Relaxed structures from a DFT study of an adatom of Au on free-standing monolayer MoS2 (2H) under 2% biaxial tension

They can include metastable forms and reference structures, such as a clean host or a free molecule. Learned potentials proposed many of the starting structures, and made any amorphous part.

A slab (AuMo36S72, charge +1), relaxed in HSE06:
109
Lattice="19.28 0 0 -9.64 16.697 0 0 0 19" pbc="T T F"
S -0.008 1.863 6.883
S 3.221 1.864 6.883
S 6.43 1.858 6.882
S 9.641 1.858 6.874
S 12.852 1.858 6.874
S 16.064 1.858 6.881
S -1.609 4.642 6.877
S 1.607 4.638 6.88
S 4.823 4.642 6.877
S 8.036 4.639 6.874
S 11.247 4.639 6.873
S 14.458 4.639 6.874
S -3.214 7.422 6.873
S 0 7.422 6.873
S 3.214 7.422 6.873
S 6.428 7.422 6.873
S 9.641 7.42 6.874
S 12.853 7.42 6.874
S -4.819 10.201 6.877
S -1.607 10.205 6.873
S 1.607 10.205 6.872
S 4.821 10.205 6.873
S 8.033 10.201 6.877
S 11.247 10.202 6.881
S -6.425 12.978 6.883
S -3.214 12.989 6.88
S 0 12.989 6.873
S 3.214 12.989 6.873
S 6.428 12.989 6.879
S 9.638 12.978 6.883
S -8.033 15.771 6.916
S -4.81 15.774 6.883
S -1.603 15.772 6.877
S 1.607 15.772 6.873
S 4.816 15.772 6.877
S 8.024 15.774 6.882
Mo 3.245 0.019 8.419
Mo 6.437 0.001 8.412
Mo 9.643 0.003 8.404
Mo 12.851 0.003 8.404
Mo 16.057 0.001 8.411
Mo 19.249 0.019 8.419
Mo -1.611 2.793 8.412
Mo 1.607 2.785 8.412
Mo 4.825 2.793 8.412
Mo 8.037 2.786 8.406
Mo 11.247 2.785 8.403
Mo 14.456 2.786 8.406
Mo -3.216 5.569 8.404
Mo -0.002 5.569 8.405
Mo 3.215 5.569 8.405
Mo 6.43 5.569 8.404
Mo 9.641 5.566 8.403
Mo 12.853 5.566 8.403
Mo -4.82 8.346 8.404
Mo -1.607 8.35 8.402
Mo 1.607 8.35 8.401
Mo 4.821 8.35 8.402
Mo 8.034 8.346 8.404
Mo 11.247 8.345 8.405
Mo -6.421 11.124 8.411
Mo -3.212 11.13 8.405
Mo 0 11.133 8.401
Mo 3.214 11.133 8.401
Mo 6.426 11.13 8.404
Mo 9.635 11.124 8.411
Mo -4.819 13.915 8.412
Mo -1.604 13.916 8.405
Mo 1.607 13.916 8.402
Mo 4.818 13.916 8.405
Mo 8.033 13.915 8.412
Mo 11.247 13.88 8.42
S -0.011 1.874 9.94
S 3.224 1.874 9.941
S 6.437 1.862 9.937
S 9.644 1.858 9.933
S 12.85 1.858 9.933
S 16.057 1.862 9.937
S 1.607 4.646 9.934
S 8.037 4.642 9.933
S 11.247 4.639 9.932
S 14.457 4.642 9.933
S -1.611 4.65 9.935
S 4.825 4.65 9.935
S -3.213 7.422 9.932
S 0 7.425 9.931
S 3.214 7.425 9.931
S 6.427 7.422 9.932
S 9.64 7.418 9.933
S 12.854 7.418 9.933
S -4.813 10.196 9.935
S -1.604 10.204 9.931
S 1.607 10.205 9.929
S 4.818 10.204 9.931
S 8.027 10.196 9.935
S 11.247 10.194 9.937
S -6.416 12.969 9.941
S -3.207 12.984 9.934
S 0.003 12.986 9.931
S 3.211 12.986 9.931
S 6.421 12.984 9.934
S 9.63 12.969 9.94
S -8.033 15.771 9.877
S -4.799 15.771 9.941
S -1.595 15.769 9.935
S 1.607 15.77 9.932
S 4.809 15.769 9.935
S 8.012 15.771 9.94
Au -8.032 15.776 12.128

A slab (AuMo36S72, net moment 1 μB), relaxed in HSE06:
109
Lattice="19.28 0 0 -9.64 16.697 0 0 0 19" pbc="T T F"
S 0 1.869 6.791
S 3.214 1.871 6.789
S 6.427 1.871 6.789
S 9.64 1.871 6.788
S 12.853 1.871 6.789
S 16.066 1.871 6.789
S -1.607 4.653 6.789
S 1.607 4.653 6.789
S 4.82 4.654 6.789
S 8.033 4.653 6.789
S 11.247 4.653 6.789
S 14.46 4.654 6.789
S -3.214 7.437 6.789
S 0 7.437 6.789
S 3.214 7.437 6.789
S 6.427 7.436 6.79
S 9.64 7.435 6.791
S 12.854 7.436 6.79
S -4.822 10.22 6.791
S -1.607 10.219 6.789
S 1.607 10.219 6.789
S 4.822 10.22 6.791
S 8.036 10.218 6.793
S 11.245 10.218 6.793
S -6.427 13.004 6.793
S -3.213 13.002 6.79
S 0 13.002 6.789
S 3.213 13.002 6.79
S 6.427 13.004 6.793
S 9.64 13.002 6.798
S -8.032 15.784 6.792
S -4.819 15.785 6.79
S -1.606 15.785 6.789
S 1.606 15.785 6.789
S 4.819 15.785 6.79
S 8.032 15.784 6.792
Mo 0 0.015 8.321
Mo 3.216 0.018 8.318
Mo 6.428 0.016 8.317
Mo 9.64 0.015 8.317
Mo 12.852 0.016 8.317
Mo 16.064 0.018 8.318
Mo -1.607 2.799 8.318
Mo 1.607 2.799 8.318
Mo 4.82 2.799 8.317
Mo 8.033 2.798 8.316
Mo 11.247 2.798 8.317
Mo 14.46 2.799 8.317
Mo -3.213 5.581 8.317
Mo 0 5.581 8.317
Mo 3.213 5.581 8.317
Mo 6.426 5.581 8.317
Mo 9.64 5.58 8.317
Mo 12.854 5.581 8.317
Mo -4.82 8.364 8.318
Mo -1.607 8.364 8.317
Mo 1.607 8.364 8.317
Mo 4.82 8.364 8.318
Mo 8.033 8.361 8.319
Mo 11.248 8.361 8.319
Mo -6.428 11.147 8.321
Mo -3.213 11.147 8.318
Mo 0 11.147 8.317
Mo 3.213 11.147 8.318
Mo 6.428 11.147 8.321
Mo 9.64 11.142 8.323
Mo -8.03 13.933 8.323
Mo -4.817 13.931 8.319
Mo -1.606 13.93 8.317
Mo 1.606 13.93 8.317
Mo 4.817 13.931 8.319
Mo 8.03 13.933 8.323
S 0 1.872 9.846
S 3.215 1.873 9.846
S 6.427 1.871 9.845
S 9.64 1.871 9.844
S 12.853 1.871 9.845
S 16.066 1.873 9.846
S -1.607 4.654 9.845
S 1.607 4.654 9.845
S 4.82 4.654 9.845
S 8.033 4.652 9.845
S 11.247 4.652 9.845
S 14.46 4.654 9.845
S -3.213 7.436 9.845
S 0 7.436 9.845
S 3.213 7.436 9.845
S 6.425 7.434 9.847
S 9.64 7.433 9.847
S 12.855 7.434 9.847
S -4.819 10.219 9.847
S -1.606 10.219 9.845
S 1.606 10.219 9.845
S 4.819 10.219 9.847
S -3.211 13.002 9.846
S 0 13.002 9.845
S 3.211 13.002 9.846
S 9.64 13.005 9.842
S -4.817 15.787 9.846
S -1.606 15.785 9.845
S 1.606 15.785 9.845
S 4.817 15.787 9.846
S 8.03 10.213 9.851
S 11.25 10.213 9.851
S -6.421 13.002 9.851
S 6.421 13.002 9.851
S -8.03 15.791 9.85
S 8.03 15.791 9.85
Au 9.639 13.14 12.212

A slab (AuMo36S72, net moment 1 μB), relaxed in HSE06:
109
Lattice="19.28 0 0 -9.64 16.697 0 0 0 19" pbc="T T F"
S 0.002 1.854 6.793
S 3.214 1.855 6.79
S 6.427 1.855 6.789
S 9.64 1.855 6.789
S 12.852 1.855 6.79
S 16.065 1.854 6.793
S -1.607 4.636 6.792
S 1.607 4.638 6.79
S 4.82 4.638 6.789
S 8.033 4.638 6.789
S 11.246 4.638 6.789
S 14.46 4.638 6.79
S -3.213 7.42 6.79
S 0 7.42 6.79
S 3.213 7.421 6.79
S 6.427 7.42 6.789
S 9.64 7.42 6.789
S 12.854 7.421 6.79
S -4.82 10.204 6.79
S -1.607 10.203 6.79
S 1.607 10.204 6.79
S 4.82 10.203 6.79
S 8.033 10.202 6.791
S 11.247 10.203 6.79
S -6.428 12.987 6.792
S -3.214 12.986 6.79
S 0 12.986 6.79
S 3.215 12.987 6.792
S 6.428 12.985 6.793
S 9.638 12.985 6.793
S -8.033 15.771 6.793
S -4.819 15.769 6.79
S -1.607 15.769 6.789
S 1.606 15.769 6.79
S 4.82 15.771 6.793
S 8.033 15.769 6.798
Mo 0.004 0.002 8.323
Mo 3.216 0.001 8.319
Mo 6.427 0 8.318
Mo 9.639 0 8.318
Mo 12.85 0.001 8.319
Mo 16.063 0.002 8.323
Mo -1.607 2.782 8.321
Mo 1.609 2.785 8.319
Mo 4.821 2.783 8.318
Mo 8.033 2.783 8.317
Mo 11.246 2.783 8.318
Mo 14.458 2.785 8.319
Mo -3.214 5.565 8.319
Mo 0 5.565 8.318
Mo 3.214 5.566 8.318
Mo 6.427 5.565 8.317
Mo 9.64 5.565 8.317
Mo 12.853 5.566 8.318
Mo -4.82 8.348 8.318
Mo -1.607 8.348 8.318
Mo 1.607 8.348 8.318
Mo 4.82 8.348 8.318
Mo 8.033 8.347 8.318
Mo 11.247 8.348 8.318
Mo -6.427 11.131 8.319
Mo -3.213 11.131 8.318
Mo 0 11.131 8.318
Mo 3.213 11.131 8.319
Mo 6.426 11.128 8.319
Mo 9.641 11.128 8.319
Mo -8.034 13.914 8.321
Mo -4.82 13.914 8.318
Mo -1.607 13.914 8.318
Mo 1.606 13.914 8.318
Mo 4.821 13.914 8.321
Mo 8.033 13.909 8.323
S 3.216 1.857 9.846
S 6.427 1.855 9.846
S 9.639 1.855 9.846
S 12.851 1.857 9.847
S -1.607 4.639 9.847
S 1.608 4.64 9.847
S 4.821 4.638 9.846
S 8.033 4.638 9.845
S 11.246 4.638 9.846
S 14.459 4.64 9.847
S -3.213 7.421 9.846
S 0 7.421 9.846
S 3.213 7.421 9.846
S 6.427 7.42 9.846
S 9.64 7.42 9.846
S 12.854 7.421 9.846
S -4.82 10.203 9.846
S -1.607 10.203 9.846
S 1.606 10.203 9.846
S 4.819 10.201 9.847
S 8.033 10.2 9.847
S 11.248 10.201 9.847
S -6.426 12.986 9.847
S -3.213 12.986 9.846
S 0 12.986 9.846
S 3.213 12.986 9.847
S -4.818 15.769 9.847
S -1.607 15.769 9.846
S 1.604 15.769 9.847
S 8.034 15.77 9.841
S 0.004 1.86 9.851
S 16.063 1.86 9.851
S 6.424 12.981 9.851
S 9.643 12.981 9.851
S -8.027 15.769 9.851
S 4.814 15.769 9.851
Au 8.045 15.795 12.211

A slab (AuMo36S72, charge -1, net moment 2 μB), relaxed in HSE06:
109
Lattice="19.28 0 0 -9.64 16.697 0 0 0 19" pbc="T T F"
S -0.002 1.855 6.792
S 3.216 1.857 6.792
S 6.426 1.858 6.788
S 9.64 1.856 6.786
S 12.854 1.857 6.786
S 16.066 1.857 6.789
S -1.606 4.64 6.787
S 1.606 4.638 6.789
S 4.82 4.639 6.787
S 8.035 4.64 6.786
S 11.246 4.64 6.785
S 14.46 4.639 6.786
S -3.214 7.423 6.786
S 0 7.421 6.787
S 3.214 7.423 6.787
S 6.426 7.423 6.786
S 9.64 7.421 6.786
S 12.855 7.423 6.786
S -4.819 10.204 6.787
S -1.606 10.206 6.787
S 1.606 10.206 6.786
S 4.821 10.205 6.787
S 8.034 10.205 6.787
S 11.246 10.205 6.789
S -6.427 12.987 6.792
S -3.216 12.99 6.789
S 0 12.987 6.787
S 3.215 12.989 6.787
S 6.428 12.99 6.79
S 9.641 12.986 6.792
S -8.034 15.772 6.803
S -4.819 15.772 6.792
S -1.605 15.771 6.787
S 1.606 15.771 6.786
S 4.82 15.77 6.788
S 8.034 15.773 6.792
Mo 3.221 0.006 8.321
Mo 6.43 0.002 8.314
Mo 9.641 0.002 8.312
Mo 12.853 0.002 8.312
Mo 16.064 0.002 8.315
Mo 19.273 0.006 8.322
Mo -1.608 2.787 8.314
Mo 1.607 2.784 8.317
Mo 4.822 2.787 8.314
Mo 8.035 2.785 8.312
Mo 11.247 2.784 8.311
Mo 14.459 2.785 8.312
Mo -3.214 5.568 8.312
Mo 0 5.568 8.313
Mo 3.214 5.568 8.313
Mo 6.427 5.568 8.311
Mo 9.64 5.567 8.311
Mo 12.853 5.567 8.311
Mo -4.819 8.349 8.312
Mo 8.033 8.349 8.312
Mo 11.247 8.349 8.312
Mo -1.606 8.35 8.312
Mo 1.607 8.35 8.312
Mo 4.82 8.35 8.312
Mo -6.425 11.13 8.314
Mo -3.213 11.132 8.313
Mo 0 11.133 8.312
Mo 3.214 11.133 8.312
Mo 6.427 11.132 8.313
Mo 9.639 11.13 8.314
Mo -4.82 13.916 8.317
Mo -1.606 13.916 8.313
Mo 1.607 13.916 8.312
Mo 4.82 13.916 8.313
Mo 8.034 13.916 8.317
Mo 11.247 13.907 8.321
S -0.004 1.863 9.844
S 3.219 1.865 9.844
S 6.429 1.859 9.839
S 9.641 1.856 9.837
S 12.853 1.858 9.837
S 16.063 1.859 9.839
S -1.607 4.643 9.839
S 1.606 4.642 9.839
S 4.822 4.642 9.838
S 8.035 4.641 9.837
S 11.246 4.64 9.836
S 14.459 4.639 9.837
S -3.214 7.423 9.837
S 0 7.422 9.837
S 3.215 7.424 9.837
S 6.426 7.423 9.837
S 9.64 7.42 9.837
S 12.855 7.422 9.837
S -4.818 10.201 9.838
S -1.605 10.205 9.837
S 1.606 10.206 9.837
S 4.82 10.204 9.837
S 8.033 10.203 9.839
S 11.246 10.202 9.839
S -6.422 12.981 9.844
S -3.212 12.988 9.839
S 0.001 12.987 9.837
S 3.214 12.988 9.837
S 6.424 12.988 9.839
S 9.636 12.98 9.844
S -8.034 15.771 9.832
S -4.812 15.77 9.844
S -1.602 15.771 9.838
S 1.606 15.771 9.837
S 4.817 15.769 9.839
S 8.026 15.772 9.845
Au -8.04 15.755 12.215

A slab (AuMo36S72, charge +1), relaxed in rev-vdW-DF2:
109
Lattice="19.4005 0 0 -9.7003 16.8013 0 0 0 19" pbc="T T F"
S 0.005 1.874 6.872
S 3.235 1.868 6.867
S 6.468 1.869 6.857
S 9.702 1.87 6.861
S 12.933 1.868 6.874
S 16.16 1.874 6.876
S -1.618 4.664 6.869
S 1.619 4.668 6.863
S 4.853 4.668 6.858
S 8.085 4.668 6.859
S 11.316 4.667 6.864
S 14.547 4.668 6.869
S -3.236 7.465 6.86
S 0.001 7.466 6.857
S 3.237 7.467 6.858
S 6.47 7.468 6.862
S 9.7 7.467 6.865
S 12.931 7.466 6.864
S -4.853 10.267 6.861
S -1.617 10.267 6.855
S 1.62 10.268 6.858
S 4.852 10.266 6.868
S 8.084 10.266 6.876
S 11.316 10.264 6.871
S -6.47 13.068 6.87
S -3.235 13.069 6.857
S 0.002 13.07 6.857
S 3.237 13.07 6.871
S 6.464 13.059 6.878
S 9.703 13.058 6.878
S -8.075 15.868 6.873
S -4.848 15.869 6.863
S -1.616 15.87 6.857
S 1.616 15.87 6.867
S 4.842 15.869 6.877
S 8.083 15.867 6.902
Mo 0.03 0.017 8.429
Mo 3.243 0 8.418
Mo 6.47 0.003 8.406
Mo 9.697 0.003 8.409
Mo 12.925 0 8.424
Mo 16.138 0.017 8.433
Mo -1.616 2.803 8.424
Mo 1.621 2.808 8.418
Mo 4.854 2.803 8.408
Mo 8.084 2.802 8.407
Mo 11.313 2.803 8.415
Mo 14.546 2.808 8.425
Mo -3.235 5.603 8.414
Mo 0.002 5.603 8.41
Mo 3.237 5.602 8.406
Mo 6.468 5.6 8.407
Mo 9.699 5.6 8.411
Mo 12.93 5.602 8.414
Mo -4.851 8.4 8.41
Mo -1.617 8.401 8.404
Mo 1.618 8.4 8.405
Mo 4.851 8.397 8.41
Mo 8.084 8.397 8.417
Mo 11.317 8.397 8.415
Mo -6.466 11.199 8.415
Mo -3.233 11.201 8.404
Mo 0 11.201 8.403
Mo 3.233 11.198 8.413
Mo 6.462 11.193 8.426
Mo 9.705 11.193 8.427
Mo -8.081 14 8.425
Mo -4.847 14.002 8.411
Mo -1.616 14.002 8.404
Mo 1.614 14.002 8.412
Mo 4.848 14 8.427
Mo 8.084 13.967 8.434
S 8.085 15.87 9.891
S 0.013 1.885 9.969
S 3.245 1.873 9.961
S 6.47 1.869 9.955
S 9.695 1.868 9.959
S 12.923 1.873 9.968
S 16.158 1.885 9.973
S -1.615 4.677 9.963
S 1.623 4.679 9.959
S 4.853 4.669 9.956
S 8.082 4.666 9.957
S 11.313 4.669 9.962
S 14.546 4.679 9.965
S -3.232 7.472 9.957
S 0.001 7.471 9.954
S 3.233 7.466 9.955
S 6.465 7.461 9.96
S 9.7 7.462 9.963
S 12.935 7.468 9.962
S -4.845 10.266 9.958
S -1.616 10.268 9.951
S 1.612 10.265 9.955
S 4.841 10.256 9.964
S 8.083 10.255 9.97
S 11.326 10.258 9.967
S -6.457 13.065 9.964
S -3.229 13.066 9.954
S -0.004 13.066 9.954
S 3.224 13.063 9.965
S 6.457 13.05 9.975
S 9.711 13.051 9.974
S -8.062 15.87 9.97
S -4.837 15.868 9.959
S -1.618 15.868 9.955
S 1.602 15.866 9.963
S 4.83 15.869 9.973
Au 8.093 15.877 12.145

A slab (AuMo36S72, net moment 1 μB), relaxed in rev-vdW-DF2:
109
Lattice="19.4005 0 0 -9.7003 16.8013 0 0 0 19" pbc="T T F"
S -0.002 1.869 6.798
S 3.235 1.869 6.798
S 6.468 1.868 6.798
S 9.701 1.867 6.798
S 12.933 1.867 6.798
S 16.166 1.868 6.798
S -1.617 4.669 6.798
S 1.617 4.666 6.8
S 4.851 4.669 6.798
S 8.084 4.668 6.798
S 11.317 4.667 6.798
S 14.55 4.668 6.798
S -3.233 7.468 6.798
S 0 7.468 6.799
S 3.233 7.468 6.799
S 6.467 7.468 6.798
S 9.7 7.467 6.798
S 12.934 7.467 6.798
S -4.849 10.267 6.799
S -1.617 10.268 6.799
S 1.616 10.268 6.799
S 4.85 10.268 6.799
S 8.083 10.267 6.799
S 11.317 10.266 6.799
S -6.468 13.065 6.799
S -3.235 13.069 6.8
S 0 13.068 6.799
S 3.234 13.068 6.799
S 6.468 13.069 6.8
S 9.7 13.065 6.799
S -8.084 15.868 6.799
S -4.848 15.869 6.798
S -1.616 15.868 6.799
S 1.617 15.868 6.798
S 4.849 15.868 6.799
S 8.081 15.869 6.798
Mo 3.237 0.004 8.345
Mo 6.47 0.001 8.346
Mo 9.701 0 8.346
Mo 12.933 0 8.346
Mo 16.164 0.002 8.346
Mo 19.396 0.004 8.345
Mo -1.619 2.803 8.345
Mo 1.617 2.8 8.347
Mo 4.852 2.803 8.345
Mo 8.084 2.801 8.346
Mo 11.317 2.8 8.345
Mo 14.549 2.801 8.345
Mo -3.234 5.602 8.346
Mo 0 5.601 8.346
Mo 3.234 5.601 8.347
Mo 6.467 5.601 8.346
Mo 9.7 5.601 8.345
Mo 12.934 5.601 8.345
Mo -4.85 8.4 8.346
Mo -1.617 8.401 8.346
Mo 1.617 8.401 8.346
Mo 4.85 8.401 8.346
Mo 8.083 8.4 8.346
Mo 11.317 8.4 8.346
Mo -6.466 11.198 8.346
Mo -3.234 11.201 8.347
Mo 0 11.201 8.346
Mo 3.233 11.201 8.346
Mo 6.467 11.201 8.347
Mo 9.699 11.198 8.346
Mo -4.852 14.002 8.348
Mo -1.617 14.002 8.347
Mo 1.617 14.001 8.346
Mo 4.85 14.002 8.347
Mo 8.084 14.002 8.348
Mo 11.316 13.996 8.346
S -0.004 1.871 9.896
S 3.236 1.871 9.896
S 6.468 1.868 9.894
S 9.701 1.867 9.893
S 12.933 1.868 9.893
S 16.165 1.869 9.893
S -1.618 4.669 9.894
S 1.617 4.667 9.894
S 4.851 4.669 9.894
S 8.084 4.667 9.893
S 11.317 4.667 9.893
S 14.55 4.668 9.893
S -3.233 7.468 9.894
S 0 7.468 9.894
S 3.233 7.468 9.894
S 6.467 7.467 9.894
S 9.7 7.467 9.893
S 12.934 7.467 9.893
S -4.849 10.266 9.895
S -1.617 10.268 9.894
S 1.616 10.268 9.894
S 4.85 10.268 9.894
S 8.082 10.266 9.895
S 11.317 10.265 9.894
S -6.465 13.063 9.897
S -3.234 13.068 9.895
S 0 13.068 9.894
S 3.233 13.068 9.894
S 6.467 13.068 9.895
S 9.698 13.063 9.897
S -8.083 15.873 9.871
S -4.846 15.87 9.897
S -1.615 15.868 9.894
S 1.617 15.868 9.894
S 4.849 15.869 9.894
S 8.079 15.87 9.896
Au -8.066 16.022 12.202

A slab (AuMo36S72, charge -1), relaxed in rev-vdW-DF2:
109
Lattice="19.4005 0 0 -9.7003 16.8013 0 0 0 19" pbc="T T F"
S 0.002 1.854 6.923
S 3.233 1.868 6.911
S 6.466 1.866 6.916
S 9.698 1.866 6.914
S 12.932 1.868 6.906
S 16.17 1.869 6.901
S -1.614 4.662 6.91
S 1.616 4.66 6.913
S 4.849 4.666 6.911
S 8.082 4.665 6.913
S 11.317 4.667 6.911
S 14.551 4.669 6.906
S -3.233 7.468 6.907
S -0.001 7.465 6.906
S 3.232 7.465 6.905
S 6.465 7.465 6.904
S 9.701 7.466 6.907
S 12.936 7.468 6.907
S -4.853 10.273 6.913
S -1.619 10.269 6.908
S 1.616 10.267 6.903
S 4.854 10.27 6.903
S 8.082 10.268 6.897
S 11.323 10.269 6.901
S -6.476 13.076 6.926
S -3.24 13.07 6.916
S -0.003 13.068 6.907
S 3.237 13.069 6.903
S 6.479 13.075 6.913
S 9.704 13.084 6.915
S -8.094 15.861 6.921
S -4.849 15.866 6.912
S -1.619 15.867 6.914
S 1.613 15.868 6.906
S 4.849 15.867 6.898
S 8.099 15.862 6.912
Mo 12.933 -0.001 8.449
Mo 14.551 2.801 8.45
Mo 4.849 8.402 8.45
Mo 8.082 8.402 8.448
Mo 3.234 11.201 8.448
Mo 9.701 11.203 8.429
Mo -6.469 16.799 8.443
Mo 6.47 16.799 8.43
Mo 6.467 -0.002 8.462
Mo 1.619 2.795 8.464
Mo 4.849 2.801 8.46
Mo 8.083 2.8 8.462
Mo 11.317 2.8 8.457
Mo 17.782 2.796 8.459
Mo -3.232 5.6 8.454
Mo 0 5.6 8.456
Mo 3.232 5.601 8.456
Mo 6.465 5.602 8.458
Mo 9.7 5.601 8.457
Mo 12.936 5.602 8.455
Mo -4.849 8.402 8.455
Mo -1.616 8.401 8.453
Mo 1.616 8.401 8.451
Mo 11.319 8.402 8.451
Mo -3.233 11.201 8.459
Mo 0 11.2 8.452
Mo 6.472 11.202 8.451
Mo 12.928 11.201 8.461
Mo -4.852 14.005 8.466
Mo -1.617 14 8.459
Mo 1.617 14 8.451
Mo 4.853 14.006 8.451
Mo 8.094 14.009 8.478
Mo 11.306 14.008 8.487
Mo 0 16.799 8.459
Mo 9.699 16.789 8.483
S -0.002 1.87 10.02
S 3.233 1.859 10.009
S 6.465 1.867 10.008
S 9.702 1.866 10.007
S 12.938 1.864 9.998
S 16.165 1.858 10
S -1.617 4.665 10.002
S 1.616 4.667 10.005
S 4.848 4.669 10.007
S 8.084 4.67 10.006
S 11.318 4.668 10.004
S 14.553 4.665 10.001
S -3.232 7.467 10.001
S 0.001 7.469 10
S 3.233 7.471 9.999
S 6.466 7.473 10
S 9.7 7.473 9.997
S 12.934 7.469 10.002
S -4.852 10.267 10.005
S -1.614 10.266 10.002
S 1.618 10.268 9.997
S 4.852 10.27 9.995
S 8.09 10.272 9.996
S 11.307 10.27 10.001
S -6.465 13.064 10.022
S -3.234 13.067 10.008
S 0.003 13.065 10.001
S 3.237 13.068 9.996
S 6.462 13.065 10.01
S 9.697 13.084 10.047
S -4.856 15.872 10.011
S -1.616 15.865 10.009
S 1.622 15.865 10.001
S 4.856 15.871 9.996
S 8.095 15.858 10.044
S -8.101 15.859 10.052
Au 9.688 14.923 12.103
